Relaxed structures from a DFT study of Na on Al's site in In3AlAs4 (P-43m)

They can include metastable forms and reference structures, such as a clean host or a free molecule. Learned potentials proposed many of the starting structures, and made any amorphous part.

A periodic cell (Al5As24In18Na, charge -2), relaxed in r2SCAN+rVV10:
48
Lattice="-5.9727 -5.9727 5.9727 -5.9727 5.9727 5.9727 -5.9727 0 -11.9455" pbc="T T T"
As -7.371 1.373 -7.468
In -8.927 2.928 -6.059
Al -5.936 0.004 -6.03
Na -11.944 -5.953 -5.938
In -8.93 -2.936 -5.92
As -10.525 1.454 -4.551
As -4.564 1.46 -4.598
As -7.346 -1.366 -4.544
As -10.402 -4.408 -4.424
In -5.972 -2.961 -2.967
In -11.898 -2.941 -2.952
In -14.908 -0.079 -2.981
In -8.978 0.02 -3.012
In -3.004 0.067 -3.026
In -12.028 2.922 -2.941
As -7.4 1.442 -1.463
As -10.503 4.512 -1.465
As -4.495 -1.44 -1.442
As -10.532 -1.348 -1.382
As -13.412 1.379 -1.358
Al -5.947 0.009 -0.073
In -8.962 -2.934 -0.005
In -8.962 2.981 -0.005
Al -11.976 0.008 0.078
As -13.429 -1.445 1.438
As -7.393 -1.351 1.379
As -4.506 1.386 1.355
As -10.52 1.446 1.46
As -7.42 4.506 1.46
In -5.89 2.929 2.94
In -11.951 -2.961 2.964
In -6.024 -2.943 2.95
In -3.016 -0.082 2.972
In -8.945 0.018 3.006
In -14.912 0.068 3.022
As -7.493 -4.434 4.429
As -10.57 -1.372 4.541
As -7.392 1.45 4.544
As -4.473 4.429 4.463
As -4.573 -1.439 4.566
As -13.352 1.456 4.6
In -8.978 -2.946 5.902
Al -11.983 -0.004 6.031
Al -5.975 0.001 5.974
In -9 2.92 6.042
As -7.378 -1.443 7.376
As -10.553 1.374 7.462
As -7.491 4.404 7.487

A periodic cell (Al5As24In18Na, atomic moments summing to 1 μB), relaxed in r2SCAN+rVV10:
48
Lattice="-5.9727 -5.9727 5.9727 -5.9727 5.9727 5.9727 -5.9727 0 -11.9455" pbc="T T T"
As -7.456 1.36 -7.429
As -10.544 4.544 -7.36
In -8.873 -2.987 -6.018
Al -5.985 -0.025 -6.034
In -8.997 2.954 -6.031
As -10.523 1.398 -4.555
As -4.588 1.404 -4.609
As -13.341 4.545 -4.575
As -7.365 -1.434 -4.539
As -10.218 -4.34 -4.249
In -3.095 -0.139 -3.095
In -14.926 -0.147 -2.951
In -8.977 -0.03 -3.016
In -12 2.957 -3.033
In -5.974 2.96 -3.012
In -11.987 -2.992 -2.907
As -13.366 1.369 -1.457
As -7.412 1.408 -1.47
As -4.54 -1.493 -1.397
As -10.522 -1.414 -1.4
As -10.535 4.465 -1.431
Al -5.97 0.011 -0.056
In -8.971 -2.995 -0.002
Al -11.961 -0.001 0.032
In -8.959 2.933 0.001
As -13.379 -1.488 1.4
As -7.412 -1.395 1.374
As -4.552 1.359 1.446
As -7.383 4.466 1.436
As -10.515 1.4 1.452
In -5.913 -2.952 2.869
In -2.992 -0.149 2.957
In -8.953 -0.025 3.01
In -11.943 2.956 3.001
In -5.908 2.956 3.033
In -14.854 -0.126 3.07
As -7.839 -4.188 4.108
As -10.587 -1.404 4.537
As -7.402 1.403 4.548
As -4.571 -1.487 4.566
As -13.37 1.42 4.582
Na -6.074 -5.427 5.868
In -9.083 -2.945 6.029
Al -11.975 -0.003 6.018
Al -5.98 -0.023 5.968
In -8.915 2.951 6.046
As -7.379 -1.487 7.38
As -10.478 1.35 7.425

A periodic cell (Al5As24In18Na, charge -1, atomic moments summing to 0.5 μB), relaxed in r2SCAN+rVV10:
48
Lattice="-5.9727 -5.9727 5.9727 -5.9727 5.9727 5.9727 -5.9727 0 -11.9455" pbc="T T T"
As -7.362 1.377 -7.438
Al -5.944 -0.004 -5.98
In -8.988 -2.935 -5.88
In -8.86 2.87 -5.897
As -4.577 1.468 -4.556
As -10.488 -4.484 -4.481
As -7.387 -1.372 -4.521
As -10.566 1.46 -4.506
In -14.827 0.081 -3.078
In -11.913 -2.962 -2.976
In -5.997 -2.96 -2.965
In -8.993 0.023 -2.98
In -3.016 0.098 -2.966
In -12.058 3.019 -2.952
As -10.541 -1.384 -1.393
As -4.535 -1.429 -1.439
As -13.412 1.448 -1.355
As -7.421 1.452 -1.435
As -10.514 4.538 -1.434
Na -17.57 -0.239 -0.292
Al -5.981 -0.006 -0.053
In -8.975 -2.947 0.019
Al -11.972 0.014 0.037
In -8.983 2.989 0.006
As -7.425 -1.362 1.414
As -4.535 1.388 1.367
As -7.461 4.566 1.448
As -13.416 -1.391 1.471
As -10.547 1.451 1.454
In -2.98 -0.059 2.947
In -6.07 2.88 2.88
In -11.968 -2.956 2.993
In -6.076 -2.938 3.013
In -8.986 0.022 3.008
In -14.954 0.1 3.036
As -4.101 4.085 4.088
As -7.434 -4.507 4.526
As -4.541 -1.418 4.536
As -10.552 -1.399 4.563
As -13.365 1.459 4.604
As -7.449 1.451 4.579
In -8.962 -2.979 5.926
Al -5.942 0.021 5.935
Al -11.965 0.003 6.017
In -9.003 3.004 6.07
As -7.351 -1.427 7.343
As -7.409 4.531 7.392
As -10.584 1.442 7.455

A periodic cell (Al5As24In18Na, atomic moments summing to 1 μB), relaxed in r2SCAN+rVV10:
48
Lattice="-5.9727 -5.9727 5.9727 -5.9727 5.9727 5.9727 -5.9727 0 -11.9455" pbc="T T T"
In -8.92 -0.109 -8.995
As -10.198 4.178 -7.713
As -10.496 -1.437 -7.389
As -7.369 1.348 -7.42
Al -11.919 -0.011 -5.988
Al -5.931 -0.028 -5.977
In -8.921 -2.947 -5.923
In -8.889 2.854 -5.914
As -13.323 -1.462 -4.568
As -4.553 1.436 -4.558
As -7.357 -1.402 -4.51
As -10.548 1.414 -4.505
As -10.387 -4.42 -4.403
In -14.845 0.014 -3.038
In -8.977 -0.018 -2.981
In -3.045 -0.049 -3.001
In -12.035 2.989 -2.986
In -5.983 2.973 -2.984
In -11.936 -2.981 -2.929
As -4.54 -1.487 -1.409
As -10.526 -1.405 -1.379
As -13.389 1.417 -1.381
As -7.409 1.417 -1.438
As -10.52 4.491 -1.426
Al -5.968 -0.017 -0.052
In -8.96 -2.977 0.014
Al -11.967 -0.006 0.043
In -8.976 2.943 0.006
As -7.414 -1.387 1.409
As -4.526 1.347 1.408
As -7.429 4.502 1.443
As -13.394 -1.446 1.454
As -10.533 1.412 1.461
In -6.036 2.853 2.928
In -5.962 -2.925 2.954
In -14.933 -0.017 3.037
In -8.975 -0.018 3.017
In -11.961 2.958 3.015
As -7.61 -4.345 4.353
As -10.567 -1.419 4.558
As -13.378 1.417 4.597
As -7.436 1.403 4.581
In -9.022 -2.957 6.011
Al -11.973 -0.019 6.019
In -8.954 2.971 6.072
As -10.544 1.399 7.438
As -7.362 4.54 7.354
Na -11.705 0.039 11.624

A periodic cell (Al11As48In36Na, atomic moments summing to 1.1 μB), relaxed in r2SCAN+rVV10:
96
Lattice="5.9727 11.9455 5.9727 5.9727 5.9727 -11.9455 -5.9727 11.9455 -5.9727" pbc="T T T"
In -0.011 14.907 -14.87
As 1.442 16.518 -13.389
In 2.988 14.953 -11.961
Al -0.005 17.925 -11.96
In 2.984 20.928 -11.953
Al 0.022 11.957 -11.949
Na 6.012 29.602 -11.897
As 4.535 10.521 -10.529
As 1.433 13.398 -10.53
As -1.436 16.516 -10.517
As 4.542 16.501 -10.52
As 1.42 19.366 -10.534
As 4.537 22.495 -10.521
In 0.013 8.981 -8.973
In 5.998 8.987 -8.966
In -2.941 11.999 -9.02
In 2.99 11.963 -8.979
In -0.005 14.944 -8.973
In 5.975 14.95 -8.96
In 2.991 17.948 -8.976
In 5.971 20.928 -8.973
In 2.978 23.915 -8.961
In 2.923 6.025 -8.92
As 4.548 7.428 -7.41
As 1.431 10.542 -7.414
As 7.399 10.556 -7.39
As -1.428 13.403 -7.4
As 4.542 13.385 -7.408
As 1.443 16.497 -7.435
As 7.409 16.524 -7.428
As 4.557 19.36 -7.411
As 1.422 22.475 -7.409
As 7.388 22.502 -7.427
As 4.519 25.297 -7.35
In 8.964 20.932 -6.05
In 2.976 3.009 -5.961
Al 0.002 5.98 -5.952
In -2.917 8.936 -5.992
In 2.975 8.968 -5.985
Al 5.932 11.935 -5.969
Al -0.009 11.952 -5.979
In 2.983 14.942 -5.983
In 8.881 14.897 -5.989
Al 0.011 17.911 -6.011
Al 5.981 17.924 -5.973
In 3 20.926 -5.992
In -2.983 14.963 -5.949
As 1.418 13.393 -4.555
As 4.539 16.502 -4.552
As 1.448 19.328 -4.608
As 7.407 19.385 -4.577
As 4.575 22.471 -4.576
As 1.422 7.422 -4.543
As -1.437 10.544 -4.533
As 4.512 10.521 -4.536
As 7.337 13.351 -4.532
As -4.463 13.461 -4.473
As -1.408 16.53 -4.546
As 10.269 16.285 -4.321
In -0.005 20.876 -3.06
In -2.997 6.012 -3.001
In 2.972 5.991 -2.982
In -0.009 8.978 -2.989
In 5.966 8.968 -2.994
In -2.961 12.028 -2.966
In 2.973 11.972 -2.983
In 5.955 14.949 -2.977
In -0.001 14.954 -2.989
In 2.988 17.942 -2.994
As 1.652 22.271 -1.665
As 4.603 19.321 -1.454
As 1.423 4.549 -1.438
As -1.426 7.413 -1.431
As 4.544 7.413 -1.43
As 1.429 10.527 -1.433
As -1.386 13.404 -1.389
As 4.538 13.385 -1.418
As 1.429 16.522 -1.436
As 7.371 16.494 -1.401
As -1.433 19.372 -1.439
Al 0 5.972 -0.003
In 2.992 8.978 0.002
Al 0.009 11.945 0.007
Al 5.975 11.951 0.009
In 2.978 14.955 -0.003
Al -0.001 17.946 -0.004
As 1.422 7.42 1.418
As 4.522 10.551 1.438
As 1.407 13.398 1.404
As 7.374 13.411 1.434
As 4.526 16.526 1.417
As 1.424 19.391 1.417
In 2.98 5.993 2.977
In 2.994 12.057 2.993
In 5.903 14.957 2.994
As 4.549 13.401 4.549

A periodic cell (Al11As48In36Na, charge -1, atomic moments summing to 0.5 μB), relaxed in r2SCAN+rVV10:
96
Lattice="5.9727 11.9455 5.9727 5.9727 5.9727 -11.9455 -5.9727 11.9455 -5.9727" pbc="T T T"
As 1.45 16.477 -13.416
As 4.545 25.31 -13.369
In 3.002 14.928 -11.984
Al 0.022 17.89 -11.977
In 3.009 20.895 -11.969
As 4.565 10.485 -10.534
As 1.458 13.358 -10.549
As -1.415 16.477 -10.536
As 4.569 16.464 -10.538
As 1.444 19.334 -10.548
As 4.561 22.463 -10.537
In -2.882 11.996 -9.063
In 6.038 8.94 -8.975
In 3.016 11.923 -8.991
In 0.013 14.901 -8.992
In 6.004 14.917 -8.964
In 3.017 17.911 -8.994
In 0.015 20.883 -8.984
In 5.999 20.893 -8.989
In 3.005 23.886 -8.974
In 5.915 26.876 -8.969
As 1.464 16.456 -7.46
As 4.573 7.379 -7.433
As 1.456 10.501 -7.427
As 7.413 10.522 -7.399
As 4.566 13.349 -7.418
As -1.412 13.382 -7.392
As 7.439 16.472 -7.426
As 4.581 19.325 -7.427
As 1.449 22.439 -7.427
As 7.437 22.447 -7.44
As 4.568 25.274 -7.388
In 3.009 8.919 -6.006
Al 0.013 11.91 -5.997
Al 5.97 11.914 -5.974
In 3.005 14.906 -5.997
Al 0.031 17.869 -6.039
Al 6.01 17.889 -5.993
In 3.025 20.894 -6.006
In 9.002 20.873 -6.043
Al 6.036 23.87 -6.02
In 3.008 26.846 -5.989
In -2.862 8.839 -5.947
In -2.974 14.937 -5.909
In 8.958 14.917 -5.916
As 1.444 7.384 -4.564
As 4.535 10.49 -4.558
As 7.377 13.332 -4.552
As 1.434 13.358 -4.57
As 10.511 16.439 -4.554
As -1.381 16.515 -4.557
As 4.564 16.463 -4.567
As 1.471 19.279 -4.644
As 7.443 19.325 -4.58
As 4.627 22.437 -4.608
As -1.426 10.521 -4.539
As -4.502 13.402 -4.536
In -0.041 20.784 -3.105
In 2.992 5.946 -2.998
In 0.012 8.94 -3.004
In 2.997 11.937 -2.998
In -2.983 12.019 -2.994
In 0.01 14.919 -3.003
In 5.993 14.913 -2.989
In -2.973 17.906 -2.994
In 3.011 17.903 -3.013
In 9.005 17.861 -3.03
In 6.021 20.877 -3.019
As 1.865 22.02 -1.872
As 1.449 4.513 -1.451
As 4.565 7.379 -1.451
As 1.457 16.479 -1.459
As 4.648 19.266 -1.471
As -1.402 7.38 -1.439
As 1.447 10.495 -1.448
As 4.566 13.348 -1.432
As -1.38 13.361 -1.418
As 7.443 16.46 -1.449
Na 0.335 23.602 -0.278
Al 0.024 5.934 -0.016
In 3.006 8.937 -0.014
Al 0.025 11.921 -0.013
Al 6 11.909 -0.008
In 3.007 14.918 -0.015
Al 0.031 17.904 -0.025
Al 6.034 17.866 -0.018
As 1.441 7.383 1.408
As 4.534 10.518 1.421
As 1.431 13.36 1.386
As 7.391 13.38 1.417
As 4.56 16.502 1.385
As 1.427 19.346 1.425
In 3.003 12.016 2.993
In 5.908 14.925 2.987
In 3.012 17.912 2.959
As 4.566 13.364 4.523

A periodic cell (Al11As48In36Na, charge -2), relaxed in r2SCAN+rVV10:
96
Lattice="5.9727 11.9455 5.9727 5.9727 5.9727 -11.9455 -5.9727 11.9455 -5.9727" pbc="T T T"
Na 0.018 17.901 -17.882
As 1.426 16.485 -13.399
In 2.976 14.933 -11.966
Al -0.004 17.905 -11.966
Al 0.008 11.937 -11.946
In 2.989 20.912 -11.948
As 4.546 10.491 -10.52
As 1.436 13.367 -10.522
As -1.43 16.482 -10.522
As 4.55 16.469 -10.523
As 1.427 19.338 -10.527
As 4.547 22.471 -10.516
In 2.994 11.924 -8.973
In -0.017 14.901 -8.965
In 2.999 17.913 -8.973
In 0.003 20.897 -8.959
In 5.981 20.906 -8.964
In 6.03 8.988 -8.926
In 5.989 14.927 -8.945
In 2.983 23.889 -8.947
In 5.909 26.844 -8.935
As 4.545 7.392 -7.424
As 1.425 10.509 -7.404
As -1.45 13.364 -7.402
As 4.538 13.362 -7.402
As 1.438 16.463 -7.433
As 7.428 16.477 -7.401
As 4.561 19.332 -7.408
As 1.427 22.452 -7.39
As 7.378 22.496 -7.416
As 4.531 25.282 -7.352
As 7.398 10.568 -7.349
Al -0.003 5.967 -5.964
In 2.981 8.926 -5.991
Al -0.019 11.933 -5.978
In 2.988 14.924 -5.971
Al 0.038 17.912 -6.009
Al 6.002 17.905 -5.974
In 3.015 20.904 -5.976
In 8.944 20.916 -6.038
In 2.97 26.851 -5.954
Al 5.936 11.938 -5.935
In 8.928 14.889 -5.91
In -2.952 14.96 -5.919
As 1.46 19.31 -4.596
As 7.434 19.332 -4.551
As 4.599 22.445 -4.57
As 1.423 7.395 -4.536
As -1.453 10.513 -4.549
As 4.512 10.49 -4.536
As 7.347 13.335 -4.512
As 1.418 13.366 -4.546
As -1.377 16.54 -4.549
As 4.557 16.48 -4.547
As -4.435 13.498 -4.436
As 10.403 16.367 -4.438
In 2.974 5.952 -2.981
In -0.02 8.961 -2.998
In 2.973 11.94 -2.975
In -2.971 12.002 -2.972
In -0.002 14.939 -2.985
In 5.971 14.932 -2.959
In 8.936 17.845 -2.962
In -2.97 17.924 -2.971
In 3 17.916 -2.991
In 0.065 20.867 -3.015
In 5.994 20.877 -3.005
In 3.009 23.818 -3.009
As 1.527 22.351 -1.534
As 1.427 4.518 -1.429
As -1.429 7.389 -1.429
As 4.544 7.39 -1.436
As 1.423 10.496 -1.423
As -1.397 13.376 -1.397
As 4.538 13.36 -1.413
As 1.431 16.497 -1.427
As 7.373 16.474 -1.373
As 4.592 19.312 -1.443
As -1.424 19.365 -1.426
In 3.009 20.876 -0.067
Al 0 5.947 -0.002
In 3.001 8.954 0.016
Al 0.003 11.935 0.003
Al 5.973 11.933 0.027
In 2.981 14.932 0.007
Al 0.004 17.938 0.002
As 1.428 7.385 1.428
As 1.404 13.367 1.404
As 4.528 16.523 1.404
As 1.427 19.372 1.426
As 4.546 10.505 1.452
As 7.396 13.36 1.459
In 2.982 11.998 2.98
In 5.911 14.945 2.966
In 2.97 17.929 2.97
As 4.466 13.458 4.461

A periodic cell (Al5As24In18Na, net moment 2 μB), relaxed in HSE06:
48
Lattice="-5.9727 -5.9727 5.9727 -5.9727 5.9727 5.9727 -5.9727 0 -11.9455" pbc="T T T"
As -7.456 1.352 -7.428
As -10.538 4.538 -7.371
In -8.862 -2.977 -6.035
Al -5.979 -0.025 -6.029
In -8.999 2.953 -6.039
As -10.524 1.406 -4.556
As -4.586 1.413 -4.602
As -7.369 -1.434 -4.538
As -10.192 -4.301 -4.22
In -3.1 -0.134 -3.1
In -14.93 -0.147 -2.961
In -8.979 -0.027 -3.018
In -12.007 2.954 -3.031
In -5.981 2.96 -3.009
In -12.006 -2.979 -2.894
As -13.371 1.359 -1.459
As -7.418 1.406 -1.469
As -4.537 -1.496 -1.403
As -10.52 -1.415 -1.403
As -10.536 4.463 -1.438
Al -5.971 0.005 -0.056
In -8.971 -2.998 -0.005
Al -11.961 -0.004 0.035
In -8.961 2.936 -0.002
As -13.387 -1.491 1.401
As -7.418 -1.401 1.377
As -4.553 1.356 1.445
As -7.388 4.464 1.439
As -10.51 1.401 1.453
In -5.909 -2.948 2.861
In -2.994 -0.15 2.958
In -8.95 -0.021 3.01
In -11.941 2.956 2.997
In -5.905 2.957 3.028
In -14.846 -0.128 3.079
As -7.831 -4.19 4.114
As -10.581 -1.408 4.53
As -7.4 1.411 4.547
As -4.572 -1.488 4.564
As -13.365 1.423 4.58
Na -6.055 -5.445 5.891
In -9.091 -2.943 6.031
Al -11.976 -0.009 6.015
Al -5.98 -0.023 5.969
In -8.919 2.951 6.045
As -7.384 -1.489 7.376
As -10.481 1.35 7.42
As -7.378 4.536 7.378

A periodic cell (Al5As24In18Na, charge -1, net moment 1 μB), relaxed in HSE06:
48
Lattice="-5.9727 -5.9727 5.9727 -5.9727 5.9727 5.9727 -5.9727 0 -11.9455" pbc="T T T"
As -7.366 1.384 -7.451
Al -5.949 0.002 -5.988
In -8.981 -2.934 -5.883
In -8.853 2.867 -5.897
As -4.578 1.468 -4.56
As -10.477 -4.478 -4.482
As -7.383 -1.372 -4.523
As -10.561 1.462 -4.504
In -14.821 0.081 -3.085
In -11.902 -2.961 -2.978
In -5.995 -2.96 -2.963
In -8.988 0.021 -2.98
In -3.021 0.1 -2.97
In -12.057 3.01 -2.948
As -10.534 -1.384 -1.393
As -4.529 -1.429 -1.437
As -13.412 1.441 -1.353
As -7.424 1.457 -1.436
As -10.516 4.54 -1.441
Na -17.602 -0.229 -0.277
Al -5.976 0.004 -0.052
In -8.974 -2.949 0.019
Al -11.972 0.008 0.041
In -8.988 2.992 0.005
As -7.422 -1.361 1.406
As -4.521 1.39 1.372
As -13.417 -1.396 1.479
As -10.544 1.451 1.457
As -7.466 4.562 1.454
In -6.067 2.873 2.873
In -11.963 -2.958 2.995
In -6.073 -2.933 3.005
In -2.984 -0.068 2.957
In -8.983 0.018 3.004
In -14.951 0.101 3.036
As -4.105 4.092 4.094
As -7.442 -4.494 4.51
As -4.549 -1.424 4.544
As -10.554 -1.393 4.56
As -13.364 1.46 4.604
As -7.451 1.454 4.575
In -8.964 -2.974 5.918
Al -5.95 0.021 5.942
Al -11.969 0.001 6.021
In -9.005 2.999 6.071
As -7.355 -1.436 7.348
As -7.421 4.515 7.407
As -10.584 1.439 7.456

A periodic cell (Al5As24In18Na, charge -2), relaxed in HSE06:
48
Lattice="-5.9727 -5.9727 5.9727 -5.9727 5.9727 5.9727 -5.9727 0 -11.9455" pbc="T T T"
As -7.373 1.388 -7.459
Al -5.943 0.009 -6.02
In -8.93 2.932 -6.048
Na -11.946 -5.945 -5.946
In -8.934 -2.94 -5.922
As -4.559 1.458 -4.59
As -7.352 -1.377 -4.541
As -10.52 1.444 -4.545
As -10.392 -4.405 -4.414
In -5.971 -2.963 -2.969
In -11.897 -2.941 -2.958
In -14.918 -0.079 -2.979
In -8.972 0.013 -3.007
In -3.002 0.055 -3.023
In -12.018 2.928 -2.946
As -7.402 1.445 -1.459
As -10.506 4.517 -1.454
As -10.524 -1.359 -1.385
As -4.508 -1.438 -1.44
As -13.41 1.39 -1.371
Al -5.951 0.013 -0.06
In -8.959 -2.943 -0.004
In -8.963 2.983 -0.005
Al -11.972 0.012 0.063
As -13.414 -1.442 1.438
As -7.397 -1.362 1.383
As -4.509 1.394 1.369
As -7.418 4.513 1.448
As -10.52 1.446 1.456
In -5.901 2.934 2.944
In -11.95 -2.965 2.967
In -6.022 -2.944 2.954
In -3.007 -0.08 2.975
In -8.949 0.013 3.002
In -14.914 0.056 3.019
As -7.508 -4.422 4.416
As -10.564 -1.381 4.538
As -7.398 1.442 4.538
As -4.466 4.417 4.458
As -4.567 -1.435 4.562
As -13.356 1.455 4.588
In -8.978 -2.951 5.907
Al -11.976 0.003 6.02
Al -5.976 -0.001 5.974
In -8.996 2.925 6.034
As -7.385 -1.438 7.38
As -10.548 1.385 7.453
As -7.497 4.399 7.493

A periodic cell (Al5As24In18Na, charge -1, net moment 1 μB), relaxed in HSE06:
48
Lattice="-5.9727 -5.9727 5.9727 -5.9727 5.9727 5.9727 -5.9727 0 -11.9455" pbc="T T T"
As -7.426 1.349 -7.461
In -8.864 -2.885 -6.076
In -8.997 2.929 -6.089
Al -5.931 0.02 -6.022
Na -11.705 -5.666 -5.68
As -7.35 -1.378 -4.557
As -10.535 1.426 -4.559
As -4.54 1.438 -4.584
As -10.065 -4.086 -4.092
In -5.968 -2.969 -2.98
In -8.984 0.002 -3.023
In -2.985 0.025 -3.003
In -12.059 2.922 -3.01
In -5.984 2.974 -3.019
In -12.057 -2.889 -2.902
As -7.419 1.425 -1.469
As -10.552 4.478 -1.466
As -10.534 -1.372 -1.393
As -4.521 -1.444 -1.44
As -13.417 1.345 -1.428
Al -5.961 0.01 -0.051
In -8.965 -2.963 -0.012
In -8.967 2.969 -0.015
Al -11.974 0.017 0.058
As -13.413 -1.491 1.386
As -7.41 -1.383 1.375
As -10.524 1.438 1.448
As -4.534 1.404 1.386
As -7.425 4.505 1.437
In -6.073 -3.002 2.938
In -3.031 -0.122 2.927
In -8.965 -0.013 2.988
In -5.93 2.952 2.97
In -14.844 -0.101 3.071
As -7.45 -4.517 4.476
As -4.616 -1.458 4.524
As -10.576 -1.408 4.518
As -7.417 1.424 4.527
As -4.567 4.493 4.528
As -13.352 1.444 4.576
In -8.998 -3.01 5.859
Al -11.966 -0.015 6.011
Al -5.992 -0.007 5.965
In -8.976 2.943 6.016
As -7.439 -1.456 7.338
As -10.545 1.392 7.426
As -7.441 4.47 7.407
In -9.011 -0.119 8.949

A periodic cell (Al5As24In18Na, net moment 2 μB), relaxed in DD-RSH-CAM:
48
Lattice="-5.9727 -5.9727 5.9727 -5.9727 5.9727 5.9727 -5.9727 0 -11.9455" pbc="T T T"
As -7.455 1.349 -7.427
As -10.549 4.549 -7.36
In -8.865 -2.98 -6.033
Al -5.979 -0.024 -6.03
In -9.001 2.955 -6.039
As -10.527 1.404 -4.559
As -4.587 1.408 -4.604
As -7.364 -1.431 -4.542
As -10.201 -4.312 -4.229
In -3.097 -0.138 -3.097
In -14.931 -0.149 -2.958
In -8.98 -0.03 -3.019
In -12.007 2.956 -3.034
In -5.979 2.959 -3.009
In -12.004 -2.982 -2.897
As -13.368 1.357 -1.458
As -7.416 1.403 -1.469
As -4.54 -1.496 -1.398
As -10.524 -1.412 -1.398
As -10.54 4.464 -1.435
Al -5.971 0.007 -0.057
In -8.971 -2.997 -0.005
Al -11.962 -0.002 0.036
In -8.961 2.935 -0.002
As -13.384 -1.49 1.397
As -7.413 -1.398 1.373
As -4.555 1.352 1.445
As -7.383 4.464 1.437
As -10.512 1.398 1.452
In -5.907 -2.95 2.864
In -2.993 -0.152 2.956
In -8.949 -0.024 3.011
In -11.943 2.956 2.998
In -5.904 2.958 3.031
In -14.849 -0.13 3.076
As -7.83 -4.192 4.115
As -10.585 -1.405 4.535
As -7.397 1.409 4.55
As -4.575 -1.485 4.568
As -13.364 1.419 4.582
Na -6.059 -5.434 5.887
In -9.089 -2.945 6.033
Al -11.976 -0.008 6.016
Al -5.981 -0.022 5.969
In -8.916 2.953 6.047
As -7.38 -1.486 7.374
As -10.48 1.346 7.418
As -7.367 4.547 7.367

A periodic cell (Al5As24In18Na, charge -1, net moment 1 μB), relaxed in DD-RSH-CAM:
48
Lattice="-5.9727 -5.9727 5.9727 -5.9727 5.9727 5.9727 -5.9727 0 -11.9455" pbc="T T T"
As -7.365 1.38 -7.448
Al -5.948 0.001 -5.989
In -8.984 -2.935 -5.883
In -8.856 2.868 -5.894
As -4.581 1.465 -4.563
As -10.488 -4.486 -4.489
As -7.382 -1.369 -4.527
As -10.567 1.461 -4.505
In -14.822 0.084 -3.083
In -11.906 -2.961 -2.979
In -5.996 -2.96 -2.964
In -8.989 0.021 -2.981
In -3.018 0.101 -2.967
In -12.06 3.013 -2.95
As -10.539 -1.382 -1.39
As -4.53 -1.428 -1.435
As -7.421 1.454 -1.435
As -10.519 4.541 -1.441
As -13.409 1.44 -1.348
Na -17.592 -0.236 -0.286
Al -5.975 0.003 -0.054
In -8.973 -2.949 0.02
Al -11.972 0.008 0.042
In -8.988 2.992 0.006
As -7.418 -1.358 1.404
As -4.525 1.388 1.37
As -13.416 -1.392 1.477
As -10.547 1.448 1.455
As -7.465 4.566 1.452
In -6.069 2.876 2.877
In -11.963 -2.957 2.995
In -6.074 -2.934 3.008
In -2.982 -0.067 2.954
In -8.982 0.017 3.005
In -14.953 0.102 3.034
As -4.102 4.09 4.092
As -7.433 -4.503 4.522
As -4.551 -1.421 4.545
As -10.556 -1.392 4.564
As -13.361 1.456 4.607
As -7.45 1.452 4.58
In -8.962 -2.975 5.921
Al -5.949 0.022 5.941
Al -11.969 0 6.022
In -9.003 3.001 6.073
As -7.353 -1.432 7.344
As -7.411 4.528 7.396
As -10.588 1.439 7.454

A periodic cell (Al5As24In18Na, charge -2), relaxed in DD-RSH-CAM:
48
Lattice="-5.9727 -5.9727 5.9727 -5.9727 5.9727 5.9727 -5.9727 0 -11.9455" pbc="T T T"
As -7.371 1.384 -7.457
Al -5.942 0.008 -6.022
In -8.931 2.932 -6.049
Na -11.946 -5.944 -5.945
In -8.934 -2.94 -5.924
As -4.561 1.455 -4.593
As -7.348 -1.373 -4.546
As -10.523 1.443 -4.548
As -10.397 -4.408 -4.42
In -5.972 -2.963 -2.969
In -11.899 -2.94 -2.958
In -14.918 -0.079 -2.977
In -8.973 0.011 -3.008
In -3.001 0.055 -3.022
In -12.018 2.928 -2.946
As -7.4 1.442 -1.458
As -10.508 4.519 -1.453
As -10.529 -1.356 -1.381
As -4.509 -1.436 -1.438
As -13.407 1.386 -1.367
Al -5.95 0.013 -0.062
In -8.959 -2.943 -0.004
In -8.963 2.982 -0.005
Al -11.973 0.012 0.066
As -13.413 -1.441 1.436
As -7.393 -1.358 1.38
As -4.512 1.391 1.365
As -7.416 4.514 1.447
As -10.522 1.443 1.455
In -5.901 2.934 2.944
In -11.949 -2.966 2.967
In -6.02 -2.943 2.954
In -3.006 -0.079 2.973
In -8.948 0.012 3.003
In -14.914 0.055 3.018
As -7.502 -4.427 4.421
As -10.568 -1.378 4.543
As -7.395 1.441 4.541
As -4.473 4.423 4.464
As -4.57 -1.431 4.565
As -13.354 1.451 4.592
In -8.977 -2.95 5.908
Al -11.978 0.002 6.022
Al -5.976 0 5.974
In -8.996 2.925 6.033
As -7.383 -1.434 7.378
As -10.55 1.382 7.451
As -7.492 4.403 7.488

A periodic cell (Al5As24In18Na, charge -1, net moment 1 μB), relaxed in DD-RSH-CAM:
48
Lattice="-5.9727 -5.9727 5.9727 -5.9727 5.9727 5.9727 -5.9727 0 -11.9455" pbc="T T T"
As -7.425 1.344 -7.459
In -8.866 -2.887 -6.079
In -9 2.93 -6.092
Al -5.929 0.021 -6.023
Na -11.697 -5.657 -5.67
As -7.347 -1.375 -4.563
As -10.537 1.425 -4.562
As -4.54 1.435 -4.586
As -10.063 -4.083 -4.091
In -5.971 -2.969 -2.98
In -8.985 -0.002 -3.024
In -2.983 0.023 -3.001
In -12.061 2.922 -3.012
In -5.983 2.974 -3.02
In -12.06 -2.891 -2.905
As -7.417 1.421 -1.468
As -10.557 4.478 -1.465
As -10.54 -1.369 -1.391
As -4.523 -1.442 -1.437
As -13.414 1.34 -1.426
Al -5.96 0.012 -0.052
In -8.966 -2.962 -0.015
In -8.968 2.968 -0.016
Al -11.975 0.017 0.061
As -13.412 -1.491 1.38
As -7.406 -1.38 1.371
As -10.526 1.436 1.447
As -4.535 1.403 1.384
As -7.422 4.506 1.435
In -6.073 -3.003 2.94
In -3.03 -0.124 2.924
In -8.965 -0.015 2.988
In -5.93 2.954 2.971
In -14.848 -0.104 3.068
As -7.44 -4.528 4.486
As -4.62 -1.455 4.526
As -10.579 -1.405 4.522
As -7.414 1.422 4.53
As -4.579 4.503 4.538
As -13.35 1.438 4.578
In -8.996 -3.011 5.858
Al -11.965 -0.015 6.013
Al -5.992 -0.006 5.966
In -8.975 2.944 6.016
As -7.438 -1.452 7.334
As -10.547 1.39 7.425
As -7.431 4.479 7.396
In -9.013 -0.121 8.952
